Relaxed structures: ZnAlPS

In ZnAlPS, every P atom was replaced by As or Sb. Each began in the structure of ZnAlPS, and the atoms and the lattice relaxed within its symmetry.

ZnAlPS (R3m), relaxed in SCAN (VASP):
{"group": "R3m", "cell": {"a": 3.837, "c": 18.722}, "sites": [["Al", "3a", 0, 0, 0.5026], ["P", "3a", 0, 0, 0.8761], ["S", "3a", 0, 0, 0.3797], ["Zn", "3a", 0, 0, 0.0002]]}

ZnAlPS (R3m), relaxed in mBEEF (VASP):
{"group": "R3m", "cell": {"a": 3.856, "c": 18.799}, "sites": [["Al", "3a", 0, 0, 0.5026], ["P", "3a", 0, 0, 0.8756], ["S", "3a", 0, 0, 0.3804], ["Zn", "3a", 0, 0, 0.9999]]}

ZnAlSbS (R3m), relaxed in SCAN (VASP):
{"group": "R3m", "cell": {"a": 4.137, "c": 19.811}, "sites": [["Al", "3a", 0, 0, 0.4945], ["S", "3a", 0, 0, 0.3789], ["Sb", "3a", 0, 0, 0.8777], ["Zn", "3a", 0, 0, 0.0075]]}

ZnAlSbS (R3m), relaxed in mBEEF (VASP):
{"group": "R3m", "cell": {"a": 4.163, "c": 19.876}, "sites": [["Al", "3a", 0, 0, 0.4947], ["S", "3a", 0, 0, 0.3797], ["Sb", "3a", 0, 0, 0.8769], ["Zn", "3a", 0, 0, 0.0074]]}

ZnAlAsS (R3m), held on the lattice of ZnAlPS, relaxed in r2SCAN (VASP):
{"group": "R3m", "cell": {"a": 3.844, "c": 18.749}, "sites": [["Al", "3a", 0, 0, 0.5002], ["As", "3a", 0, 0, 0.1233], ["S", "3a", 0, 0, 0.6212], ["Zn", "3a", 0, 0, 0.9967]]}

ZnAlAsS (R3m), held on the lattice of ZnAlPS, relaxed in PBEsol (Quantum ESPRESSO):
{"group": "R3m", "cell": {"a": 3.83, "c": 18.678}, "sites": [["Al", "3a", 0, 0, 0.5005], ["As", "3a", 0, 0, 0.1228], ["S", "3a", 0, 0, 0.622], ["Zn", "3a", 0, 0, 0.996]]}

ZnAlAsS (R3m), held on the lattice of ZnAlPS, relaxed in mBEEF (VASP):
{"group": "R3m", "cell": {"a": 3.856, "c": 18.796}, "sites": [["Al", "3a", 0, 0, 0.5003], ["As", "3a", 0, 0, 0.1238], ["S", "3a", 0, 0, 0.6207], ["Zn", "3a", 0, 0, 0.9966]]}
